Relaxed point defects in BPO4 (I-4)

Each is one defect in a periodic cell, named by the atoms that it adds and removes. Nearby atoms may have rearranged, and its site needn't be the most stable one. Unless it was free, the lattice is the bulk crystal's, which may come from another functional.

P in place of one O atom (B13O51P14, charge +6, atomic moments summing to 0.7 μB), loosely relaxed in r2SCAN:
78
Lattice="8.7015 4.3508 0 6.5261 -6.5261 -3.3299 -2.1754 -2.1754 -9.9896" pbc="T T T"
O 8.04 -5.397 -12.532
P 8.606 -2.191 -11.745
P 4.075 -6.074 -11.343
O 5.498 -5.861 -10.959
O 3.168 -2.673 -10.973
O 7.492 -2.811 -10.914
O 9.719 -1.616 -10.852
O 5.439 -1.543 -10.892
O 11.932 -2.718 -10.661
B 2.345 -1.75 -10.397
B 6.481 -2.19 -10.096
B 6.436 -6.31 -9.907
B 10.612 -2.172 -9.93
O 7.147 -5.326 -9.287
O 2.852 -1.054 -9.305
O 7.103 -1.099 -9.292
O 2.547 -5.325 -9.236
O 5.892 -3.161 -9.186
O 5.852 -7.326 -9.118
O 10.158 -3.214 -9.123
O 6.003 1.204 -9.074
O 1.317 -3.127 -8.557
P 2.267 0.081 -8.462
P 6.479 -0.083 -8.378
P 10.837 -4.362 -8.336
P 6.544 -4.235 -8.33
P 2.17 -4.46 -8.076
O 11.987 -3.716 -7.561
P 0.423 -2.28 -7.603
O 1.02 -0.7 -7.587
O 9.752 -5.005 -7.484
O 5.455 -4.915 -7.504
O 7.697 -3.706 -7.504
O 5.39 -0.605 -7.5
O 7.757 0.363 -7.508
O 3.256 0.592 -7.484
O 3.314 -3.772 -7.426
O 9.845 -0.851 -7.199
B 8.539 -0.626 -6.835
B 8.694 -4.407 -6.692
B 4.45 -4.344 -6.614
B 4.342 0.003 -6.635
O 0.7 -2.74 -6.129
O 8.032 -5.473 -5.901
O 3.729 -1.047 -5.874
O 4.927 1.093 -5.904
O 9.294 -3.443 -5.768
O 4.987 -3.279 -5.819
O 7.953 -1.287 -5.844
O 12.497 -1.037 -5.844
P 12.999 -2.222 -5.06
P 4.344 -2.152 -5.014
P 8.648 -2.369 -4.929
P -0.003 -1.883 -4.905
O 7.622 1.634 -4.296
O 11.869 -2.787 -4.209
O 3.219 -2.728 -4.157
O 14.205 -1.715 -4.202
O 9.724 -1.601 -4.186
O 5.477 -1.52 -4.195
O 7.502 -2.914 -4.087
O 1.151 -1.412 -4.093
B 6.502 -2.113 -3.418
B 10.832 -2.124 -3.412
B 6.492 2.192 -3.435
B 2.212 -2.16 -3.299
O 5.944 1.083 -2.696
O 11.43 -1.107 -2.602
O 10.224 1.148 -2.569
O 7.097 3.193 -2.567
O 5.745 -3.162 -2.513
O 7.15 -1.174 -2.543
O 2.804 -1.157 -2.403
P 6.571 0.023 -1.814
P 2.176 0.02 -1.707
O 3.253 0.701 -0.81
O 1.175 -0.489 -0.625
B 8.577 4.011 -0.25

P in place of one O atom (B13O51P14, charge -2, atomic moments summing to 0.6 μB), loosely relaxed in r2SCAN:
78
Lattice="8.7015 4.3508 0 6.5261 -6.5261 -3.3299 -2.1754 -2.1754 -9.9896" pbc="T T T"
P 5.632 -7.841 -12.686
O 8.093 -5.396 -12.46
P 8.761 -2.201 -11.655
P 4.512 -6.5 -11.645
O 5.661 -1.578 -10.859
O 9.908 -1.582 -10.868
O 12.031 -2.738 -10.785
O 5.525 -5.776 -10.661
O 3.475 -2.768 -10.705
O 7.706 -2.824 -10.731
B 2.263 -2.128 -10.123
B 6.628 -2.203 -9.963
B 10.966 -2.167 -10.024
B 6.547 -6.449 -9.906
O 1.625 -3.212 -9.307
O 5.815 0.938 -9.254
O 5.97 -3.232 -9.156
O 10.317 -3.224 -9.211
O 2.787 -5.46 -9.146
O 7.185 -1.179 -9.087
O 2.766 -1.107 -9.14
O 7.17 -5.463 -9.013
P 2.161 -4.294 -8.389
P 10.855 -4.355 -8.34
P 6.48 -0.051 -8.323
P 2.186 0.01 -8.295
P 6.526 -4.323 -8.239
O 9.706 -0.51 -7.563
O 5.348 -4.9 -7.456
O 9.713 -4.927 -7.522
O 11.961 -3.778 -7.469
O 3.251 -3.69 -7.493
O 3.343 0.62 -7.491
O 7.612 -3.718 -7.362
O 5.386 -0.672 -7.439
O 7.551 0.593 -7.443
O 1.133 -0.521 -7.337
B 4.285 -4.301 -6.651
B 8.666 0.035 -6.69
B 8.694 -4.402 -6.583
B 4.348 -0.014 -6.647
O 13.577 -3.222 -5.905
O 8.132 -1.058 -5.873
O 9.266 1.08 -5.859
O 8.127 -5.446 -5.835
O 4.896 -3.266 -5.821
O 9.325 -3.307 -5.801
O -0.595 -1.009 -5.793
O 3.717 -1.029 -5.799
O 12.359 -1.002 -5.846
O 4.954 1.04 -5.832
P 8.685 -2.181 -4.999
P 12.955 -2.151 -5.019
P 8.696 2.197 -4.981
P 4.314 -2.152 -4.946
O 7.521 -2.754 -4.21
O 11.809 -2.797 -4.233
O 7.559 1.59 -4.159
O 3.204 -2.771 -4.117
O 1.108 -1.599 -4.12
O 5.445 -1.557 -4.115
O 9.759 -1.565 -4.098
O 14.021 -1.608 -4.098
B 6.53 -2.158 -3.307
B 10.838 -2.19 -3.331
B 6.515 2.191 -3.329
B 2.158 -2.151 -3.241
O 7.211 -1.063 -2.588
O 11.498 -1.156 -2.531
O 10.271 1.054 -2.499
O 5.984 -3.123 -2.404
O 2.759 -1.167 -2.447
O 6.01 1.148 -2.447
P 6.664 0.018 -1.661
P 2.122 -0.03 -1.488
O 0.674 -0.88 -1.255
O 3.645 0.599 -1.133
B 8.651 4.121 -0.207

P in place of one B atom (B12O52P14, charge +2), loosely relaxed in r2SCAN:
78
Lattice="8.7015 4.3508 0 6.5261 -6.5261 -3.3299 -2.1754 -2.1754 -9.9896" pbc="T T T"
O 4.97 -7.593 -12.475
O 8.092 -5.412 -12.495
P 8.707 -2.191 -11.657
P 4.333 -6.4 -11.558
O 5.502 -5.883 -10.776
O 3.256 -2.774 -10.806
O 7.589 -2.8 -10.816
O 11.947 -2.77 -10.798
O 5.499 -1.576 -10.816
O 9.828 -1.587 -10.813
B 2.219 -2.178 -9.981
B 6.528 -2.225 -10.012
B 10.849 -2.174 -9.963
B 6.569 -6.528 -9.946
O 2.767 -5.473 -9.17
O 5.926 -3.257 -9.189
O 1.567 -3.222 -9.197
O 10.272 -3.238 -9.171
O 7.134 -1.159 -9.156
O 2.785 -1.121 -9.163
O 5.909 1.062 -9.154
O 7.164 -5.487 -9.131
P 6.533 -4.357 -8.319
P 10.874 -4.357 -8.325
P 2.173 -4.336 -8.339
P 2.174 -0.003 -8.319
P 6.548 -0.129 -8.233
O 5.398 -4.951 -7.482
O 9.747 -4.941 -7.475
O 12.006 -3.758 -7.49
O 3.304 -3.717 -7.52
O 7.635 -3.728 -7.467
O 1.05 -0.604 -7.477
O 5.378 -0.646 -7.453
O 9.757 -0.582 -7.487
O 3.301 0.6 -7.481
O 7.635 0.597 -7.475
B 4.348 -4.308 -6.706
B 8.702 -4.313 -6.68
B 4.306 -0.008 -6.624
B 8.734 0.004 -6.638
O 4.948 -3.29 -5.856
O 12.406 -1.019 -5.869
O 8.105 -5.414 -5.848
O 9.297 -3.296 -5.829
O 3.707 -1.057 -5.822
O -0.592 -1.047 -5.827
O 8.107 -1.044 -5.843
O 4.94 1.036 -5.832
O 9.313 1.064 -5.844
P 12.926 -2.19 -5.092
P 4.334 -2.182 -4.999
P 8.689 -2.171 -4.992
P 8.71 2.176 -4.988
O 5.418 -5.906 -4.172
O 3.226 -2.821 -4.161
O 7.551 -2.772 -4.165
O 11.898 -2.78 -4.169
O 5.45 -1.568 -4.154
O 1.132 -1.583 -4.138
O 9.8 -1.571 -4.132
O 7.589 1.568 -4.148
B 2.18 -2.222 -3.355
B 6.523 -2.131 -3.355
B 6.526 2.151 -3.358
B 10.835 -2.172 -3.313
O 5.924 -3.197 -2.495
O 2.822 -1.149 -2.532
O 7.133 -1.102 -2.534
O 11.484 -1.135 -2.519
O 5.933 1.14 -2.497
O 10.282 1.12 -2.497
O 7.121 3.253 -2.527
P 2.302 0.024 -1.76
P 6.543 0.01 -1.671
O 1.113 -0.617 -0.84
O 3.335 0.614 -0.842
P 0.001 0 -0.001

P in place of one B atom (B12O52P14, charge +1, atomic moments summing to 0.7 μB), loosely relaxed in r2SCAN:
78
Lattice="8.7015 4.3508 0 6.5261 -6.5261 -3.3299 -2.1754 -2.1754 -9.9896" pbc="T T T"
O 5.078 -7.226 -12.693
O 8.095 -5.414 -12.503
P 8.718 -2.219 -11.669
P 4.409 -6.281 -11.626
O 12.025 -2.708 -10.882
O 9.853 -1.605 -10.85
O 7.625 -2.863 -10.819
O 3.297 -2.754 -10.813
O 5.556 -1.611 -10.79
O 5.527 -5.794 -10.728
B 6.56 -2.312 -9.991
B 2.233 -2.175 -10.001
B 10.913 -2.183 -10.028
B 6.561 -6.513 -9.944
P 6.525 2.186 -9.736
O 5.826 0.707 -9.372
O 10.342 -3.272 -9.253
O 2.781 -5.489 -9.182
O 5.914 -3.368 -9.227
O 1.602 -3.234 -9.218
O 2.786 -1.127 -9.155
O 7.185 -5.547 -9.057
O 7.166 -1.361 -9.05
P 2.177 -4.356 -8.353
P 6.526 -4.403 -8.287
P 10.886 -4.367 -8.339
P 6.485 -0.238 -8.297
P 2.176 -0.002 -8.322
O 7.567 0.55 -7.559
O 9.737 -4.914 -7.494
O 3.287 -3.761 -7.49
O 11.995 -3.752 -7.486
O 1.045 -0.59 -7.479
O 9.728 -0.586 -7.533
O 3.311 0.595 -7.487
O 5.392 -4.97 -7.435
O 7.614 -3.74 -7.445
O 5.364 -0.728 -7.405
B 4.339 -4.327 -6.653
B 8.693 -4.323 -6.661
B 8.677 0.001 -6.709
B 4.306 -0.038 -6.625
O 13.674 -3.228 -5.873
O -0.62 -1.046 -5.851
O 8.094 -1.04 -5.874
O 9.247 1.073 -5.911
O 8.107 -5.41 -5.827
O 4.926 -3.269 -5.837
O 9.279 -3.292 -5.823
O 3.652 -1.059 -5.817
O 12.435 -1.008 -5.785
O 4.945 0.998 -5.813
P 4.308 -2.161 -4.984
P 8.673 -2.153 -5.005
P 12.989 -2.183 -5.012
P 8.679 2.171 -5.017
O 11.89 -2.812 -4.185
O 7.519 -2.714 -4.176
O 1.11 -1.618 -4.161
O 5.425 -1.504 -4.175
O 7.562 1.581 -4.158
O 3.224 -2.798 -4.116
O 9.797 -1.573 -4.148
O 14.114 -1.594 -4.066
B 6.511 -2.035 -3.364
B 2.145 -2.219 -3.325
B 10.845 -2.189 -3.343
B 6.533 2.202 -3.338
O 11.496 -1.146 -2.553
O 7.162 -0.975 -2.616
O 2.733 -1.155 -2.482
O 10.258 1.086 -2.493
O 5.924 -2.983 -2.405
O 5.96 1.223 -2.429
P 2.239 0.024 -1.679
P 6.579 0.06 -1.661
O 3.365 0.612 -0.858
O 1.122 -0.559 -0.721
